Relaxed structures: amorphous C47B24H18N11 at 2.426 g/cm³

A learned potential made each cell by melting and quenching, and DFT then relaxed it at 0 K.

A cell of the glass, at a fixed density (B28C55H21N13), relaxed in r2SCAN+rVV10:
117
Lattice="9.2773 0 0 0 9.2773 0 0 0 9.2773" pbc="T T T"
N 8.037 1.444 0.011
C 2.819 2.443 0.214
C 3.504 5.563 0.546
B 8.531 0.229 0.636
C 9.262 4.775 0.593
B 7.085 2.265 0.688
B 5.521 4.156 0.654
C 4.333 0.114 0.79
C 0.903 3.743 0.847
H 3.89 6.499 0.931
H 1.289 0.917 1.019
B 0.668 8.176 0.978
C 5.234 8.272 0.952
H 3.113 5.021 1.411
C 7.515 6.331 1.386
N 0.565 0.354 1.475
C 2.985 1.957 1.515
H 1.615 6.204 1.548
H 7.641 9.182 1.536
C 8.299 5.098 1.587
C 3.805 0.866 1.851
C 1.108 7.082 1.923
N 6.561 1.863 1.971
N 5.539 4.141 2.102
B 5.224 7.365 2.145
C 1.155 3.38 2.191
C 6.432 6.481 2.357
B 8.916 6.609 2.374
C 2.411 2.77 2.542
B 7.251 0.728 2.608
B 5.631 2.767 2.583
C 8.266 4.338 2.782
B 0.526 0.516 2.95
C 5.998 5.248 3.045
C 0.203 3.721 3.129
B 1.803 7.705 3.107
C 4.114 0.738 3.308
C 4.338 7.029 3.34
B 7.182 7.492 3.319
N 6.614 8.882 3.542
C 8.475 0.93 3.581
C 3.3 3.021 3.584
C 4.582 2.207 3.661
C 4.879 5.786 3.831
C 1.663 9.164 3.76
B 7.181 4.67 3.893
C 8.461 6.822 3.889
B 5.085 8.851 3.911
H 8.703 1.937 3.96
B 2.987 7.165 4.008
C 2.896 0.583 4.176
C 3.213 4.258 4.265
B 0.659 4.355 4.402
H 9.177 7.456 4.414
C 2.02 4.903 4.51
B 7.65 0.118 4.608
H 6.8 3.667 4.618
C 4.495 4.743 4.658
H 1.188 8.888 4.716
C 7.943 5.657 4.883
H 6.087 1.705 5.068
C 5.147 2.27 5.074
H 6.401 6.923 5.172
H 1.417 2.725 5.349
B 5.512 3.786 5.391
C 4.996 8.523 5.439
C 2.998 0.977 5.466
B 1.925 6.006 5.539
N 2.915 7.01 5.461
C 9.033 4.85 5.552
H 5.997 8.201 5.613
N 0.613 2.434 5.894
C 7.106 6.446 5.86
B 4.174 7.302 5.965
C 4.22 1.584 6.079
H 2.952 4.117 6.123
B 8.873 3.423 6.252
B 7.611 9.142 6.34
C 2.079 0.435 6.448
B 0.731 1.129 6.413
C 0.645 5.825 6.428
C 7.942 7.536 6.468
C 4.927 0.29 6.55
B 6.005 5.753 6.715
C 9.224 7.118 6.778
C 5.799 4.258 6.928
H 6.449 1.628 7.024
H 0.685 7.88 6.966
C 6.322 0.554 7.072
N 8.858 0.63 7.136
C 3.079 3.777 7.127
N 4.819 6.569 7.072
C 3.649 2.42 7.227
N 8.049 3.006 7.338
C 2.619 8.924 7.412
B 4.47 4.478 7.734
C 0.97 5.158 7.731
C 4.115 8.926 7.679
B 6.82 3.566 7.843
H 9.155 9.192 7.82
B 8.321 1.741 7.949
C 1.9 4.098 7.946
B 4.95 7.639 7.998
H 6.353 0.305 8.135
H 2.014 8.477 8.198
C 3.582 1.849 8.484
B 8.53 6.983 8.554
C 0.108 5.59 8.736
C 4.092 0.584 8.791
H 6.717 5.776 8.793
N 4.522 4.791 9.147
H 2.703 5.837 9.145
N 6.489 3.334 9.228
C 1.851 3.42 9.16
C 7.075 6.71 9.242
C 5.914 7.658 9.171
N 9.063 8.248 9.182

A cell of the glass, at a fixed density (B28C55H21N13), relaxed in r2SCAN+rVV10:
117
Lattice="9.2773 0 0 0 9.2773 0 0 0 9.2773" pbc="T T T"
H 3.431 1.463 0.025
C 0.362 4.553 0.073
B 4.968 4.912 0.235
B 8.879 8.879 0.189
B 2.957 5.242 0.258
H 3.444 7.785 0.316
C 8.216 4.782 0.377
B 1.756 9.272 0.441
N 0.356 0.94 0.557
C 5.89 2.697 0.62
C 1.409 5.415 0.582
H 8.046 5.798 0.725
B 1.178 6.892 0.884
H 4.829 0.01 1.045
N 4.047 5.85 0.973
H 7.979 4.144 1.249
C 5.882 0.154 1.251
C 6.267 1.464 1.28
H 3.054 2.71 1.263
C 5.287 3.731 1.267
N 8.115 8.172 1.337
B 6.664 8.141 1.546
H 1.425 4.91 1.583
B 4.583 6.595 2.008
C 1.95 8.781 2.024
B 0.379 1.533 2.146
N 6.023 6.972 2.126
C 3.209 2.882 2.345
C 8.807 7.496 2.296
C 1.044 7.57 2.324
B 7.029 1.897 2.54
C 0.749 3.004 2.611
C 4.524 3.64 2.551
H 4.176 4.652 2.722
C 1.605 0.761 2.81
B 3.017 1.425 2.825
C 1.997 3.564 2.81
B 3.319 8.454 2.787
N 8.342 1.34 2.981
N 3.954 0.396 3.246
C 3.707 6.996 3.178
H 8.234 0.389 3.318
B 6.719 6.397 3.283
C 8.225 6.685 3.264
B 2.4 6.217 3.517
N 6.675 2.806 3.55
C 9.14 3.586 3.579
C 1.917 4.707 3.773
C 1.207 7.111 3.886
B 5.277 3.262 4.009
C 0.427 4.787 3.955
B 8.041 2.544 4.1
C 1.405 0.511 4.245
C 0.019 6.266 4.196
B 4.574 6.924 4.429
H 6.822 8.466 4.361
B 4.543 0.668 4.522
C 5.855 6.029 4.623
B 1.184 8.354 4.849
C 4.967 4.703 4.873
H 8.503 8.508 4.851
N 4.818 2.041 4.969
H 7.363 4.341 5.179
C 7.469 8.594 5.231
C 1.679 1.376 5.262
C 2.333 4.288 5.322
H 2.835 7.725 5.291
H 9.125 1.525 5.461
B 9.211 5.462 5.473
N 8.179 1.928 5.584
B 2.317 2.744 5.634
N 3.829 7.572 5.556
C 4.519 8.833 5.648
C 3.67 4.984 5.669
B 7.289 0.713 5.87
C 7.778 5.034 5.917
C 6.715 6.153 5.94
C 7.317 7.498 6.219
B 5.402 2.074 6.305
C 1.122 4.813 6.354
C 1.297 8.495 6.431
C 1.678 0.554 6.528
B 3.635 6.408 6.54
B 5.047 4.502 6.59
C 6.109 0.794 6.868
B 8.325 2.776 6.885
C 4.942 9.225 6.884
C 2.859 2.478 7.039
H 1.63 5.458 7.067
C 5.712 5.81 7.099
H 5.134 6.769 7.117
C 8.038 4.275 7.183
C 5.449 3.172 7.323
C 0.25 3.874 7.266
C 2.413 1.271 7.508
C 7.786 7.676 7.483
B 3.899 3.359 7.737
B 1.645 7.677 7.725
N 2.931 6.896 7.779
C 7.206 0.759 7.862
H 8.045 6.784 8.042
C 7.708 2.072 8.236
C 7.958 8.908 8.159
C 4.221 9.052 8.196
C 6.532 3.057 8.548
C 7.242 4.445 8.493
C 6.144 5.514 8.53
C 3.882 7.674 8.612
C 2.953 0.662 8.725
C 0.698 3.329 8.731
H 1.762 3.153 8.766
N 3.721 4.287 8.759
H 4.784 7.113 8.757
H 5.023 0.064 8.854
B 9.088 2.062 9.02
H 6.53 6.415 9.003
N 1.034 7.926 9.098

A cell of the glass, at a fixed density (B28C55H21N13), relaxed in r2SCAN+rVV10:
117
Lattice="9.2773 0 0 0 9.2773 0 0 0 9.2773" pbc="T T T"
B 7.842 0.574 0.082
N 6.462 6.03 0.062
C 1.45 3.327 0.327
C 2.681 6.42 0.328
H 0.817 4.204 0.502
C 0.526 2.072 0.669
C 4.015 4.392 0.747
B 0.354 7.229 0.733
C 2.325 9.146 0.7
B 7.606 3.494 1.052
C 3.88 5.852 1.074
B 1.929 7.655 1.071
H 4.925 8.829 1.119
C 2.708 3.528 1.216
C 1.203 0.837 1.321
C 5.146 3.652 1.33
B 5.26 6.568 1.3
C 3.403 2.209 1.449
C 4.747 2.295 1.38
H 5.415 1.452 1.489
C 6.555 5.675 1.52
H 7.373 7.63 1.486
C 7.698 0.263 1.584
C 8.728 2.542 1.701
C 6.355 4.184 1.652
C 5.405 8.08 1.744
B 2.69 0.924 1.855
N 9.052 6.728 1.871
B 2.607 5.933 2.001
C 6.873 8.349 2.099
B 0.144 0.101 2.156
C 7.887 5.943 2.249
C 7.863 1.469 2.315
H 8.291 4.961 2.333
C 2.174 4.458 2.38
N 2.051 7.156 2.641
H 4.803 8.108 2.663
C 9.059 3.414 2.858
C 0.84 4.228 3
B 0.579 7.224 3.12
H 2.701 7.719 3.175
C 3.122 0.693 3.508
C 7.29 1.855 3.526
C 7.217 7.906 3.549
N 0.291 8.783 3.477
C 3.037 4.158 3.562
H 4.354 5.773 3.635
C 7.722 6.432 3.647
H 1.752 2.547 3.691
B 7.768 3.287 3.775
H 2.091 0.654 3.851
C 5.976 1.371 3.887
C 3.691 1.988 3.941
N 4.989 2.376 3.999
C 2.711 2.922 3.988
B 5.407 3.759 4.12
C 4.197 4.801 4.088
C 5.512 0.169 4.239
H 5.806 6.048 4.191
B 8.305 8.79 4.19
B 4.062 9.062 4.223
B 0.684 5.012 4.287
C 9.143 6.292 4.283
C 6.78 5.713 4.519
C 6.828 4.197 4.642
C 6.305 8.337 4.735
H 0.36 1.55 4.884
H 1.305 8.919 4.937
N 3.81 7.981 5.164
H 1.991 1.954 5.467
H 6.955 6.17 5.492
C 4.112 4.822 5.65
B 5.156 7.605 5.562
C 7.529 8.836 5.619
C 1.214 4.687 5.734
C 9.102 6.617 5.703
C 0.951 1.864 5.755
H 6.202 1.923 5.829
H 4.284 3.76 5.959
N 1.519 8.782 5.957
B 0.388 3.285 6.112
H 0.905 7.949 6.143
B 7.127 3.989 6.191
B 2.929 8.305 6.245
B 2.692 4.76 6.271
B 8.239 7.642 6.291
C 0.605 5.834 6.526
B 5.247 5.536 6.568
C 1.006 0.709 6.746
N 8.312 3.344 6.671
C 6.232 1.44 6.798
N 5.329 6.949 6.831
C 7.263 0.408 6.858
N 6.276 4.694 7.15
B 8.92 0.69 7.554
C 5.249 1.867 7.563
H 0.896 3.602 7.636
N 3.37 8.265 7.605
N 2.085 0.964 7.656
B 2.699 2.185 7.812
C 2.744 4.659 7.837
C 8.339 7.837 7.78
C 0.862 6.216 7.89
B 4.667 7.739 7.856
C 4.215 2.544 7.987
B 8.242 2.942 8.078
C 1.855 3.436 8.132
C 7.555 8.987 8.101
B 3.963 3.988 8.536
B 6.812 4.916 8.453
C 2.107 5.799 8.526
C 0.007 7.118 8.544
B 2.652 9.184 8.493
C 8.831 1.65 8.779
H 5.271 8.144 8.772
N 7.705 3.908 8.968
H 6.899 6.906 9.067

A cell of the glass, at a fixed density (B28C55H21N13), relaxed in r2SCAN+rVV10:
117
Lattice="9.2773 0 0 0 9.2773 0 0 0 9.2773" pbc="T T T"
C 2.996 8.381 0.005
C 5.551 8.536 0.141
H 2.333 5.088 0.297
H 6.971 0.647 0.544
C 9.128 6.304 0.636
H 2.197 8.019 0.655
C 6.579 6.261 0.778
H 0.704 6.962 0.773
C 4.901 4.018 0.852
C 4.24 8.461 0.865
C 8.68 1.836 1.003
C 0.708 2.683 1.004
B 6.403 4.719 0.985
C 7.888 7.005 1.04
H 2.893 1.268 1.059
C 6.569 9.083 1.101
H 0.001 5.375 1.191
C 2.713 5.337 1.274
H 4.216 7.443 1.289
C 7.826 8.349 1.489
C 4.051 4.988 1.614
H 2.427 6.328 1.624
H 5.948 6.586 1.642
H 1.847 9.188 1.553
B 7.374 2.502 1.685
B 4.755 2.59 1.75
N 7.359 3.983 1.688
B 8.917 0.325 1.854
C 3.617 1.393 1.855
C 4.318 0.049 2.146
N 1.053 9.166 2.15
C 1.148 3.269 2.197
C 6.106 1.883 2.31
C 5.88 0.384 2.353
B 2.097 4.42 2.449
H 2.929 1.702 2.652
H 2.852 7.806 2.697
H 4.33 3.267 2.832
H 8.521 2.92 2.873
B 7.346 4.569 3.029
B 4.509 5.628 2.996
C 4.814 7.156 3.187
C 3.755 8.215 3.171
C 0.216 3.101 3.349
H 5.754 5.246 3.282
B 7.539 7.589 3.29
B 1.013 0.17 3.494
B 5.316 2.718 3.456
N 8.819 0.627 3.558
C 8.488 5.333 3.648
C 6.029 7.572 3.561
C 6.47 8.941 3.6
C 2.35 4.981 3.86
B 6.019 4.176 4.005
C 0.123 4.391 4.023
C 8.561 6.666 4.123
B 9.109 1.907 4.217
C 3.569 5.425 4.238
B 7.772 9.195 4.356
N 2.074 0.324 4.483
B 2.868 1.492 4.454
C 4.466 1.761 4.477
B 3.239 8.682 4.557
H 5.202 1.055 4.834
C 1.234 4.722 4.876
N 2.673 2.798 5.123
C 0.04 6.835 5.305
C 3.961 2.738 5.408
C 4.212 5.713 5.527
C 9.018 1.995 5.684
B 5.714 4.514 5.698
C 0.935 5.859 5.717
C 1.72 3.637 5.814
B 4.773 7.196 5.839
N 3.918 8.399 5.791
C 8.007 8.996 5.929
C 8.651 0.912 6.417
C 4.628 3.519 6.374
N 6.07 7.415 6.392
H 1.622 8.628 6.381
B 6.565 8.799 6.445
C 0.699 2.786 6.49
B 8.932 7.764 6.531
B 4.233 0.245 6.721
C 3.839 4.793 6.677
N 6.612 4.958 6.742
H 1.37 1.993 6.835
B 6.974 6.377 6.847
N 5.664 0.614 6.871
C 1.655 5.761 6.94
C 2.38 4.389 6.985
C 1.087 8.146 7.212
N 3.179 0.962 7.415
B 5.96 1.896 7.512
N 8.154 6.822 7.503
B 7.346 3.993 7.578
C 1.937 6.94 7.607
C 4.746 2.861 7.736
C 9.015 0.903 7.821
B 0.185 3.288 7.91
N 7.124 2.59 7.965
C 4.368 5.151 7.995
C 3.471 2.217 8.147
N 8.593 4.461 8.073
C 2.374 3.303 8.234
B 2.311 0.172 8.317
C 0.778 9.253 8.299
B 8.764 5.861 8.383
C 3.114 7.188 8.397
C 4.269 6.449 8.516
H 5.474 9.169 8.569
B 8.279 1.839 8.681
C 4.744 4.031 8.679
C 1.277 3.07 9.033
H 3.641 1.962 9.18
B 5.549 7.027 9.189
H 0.431 8.766 9.204
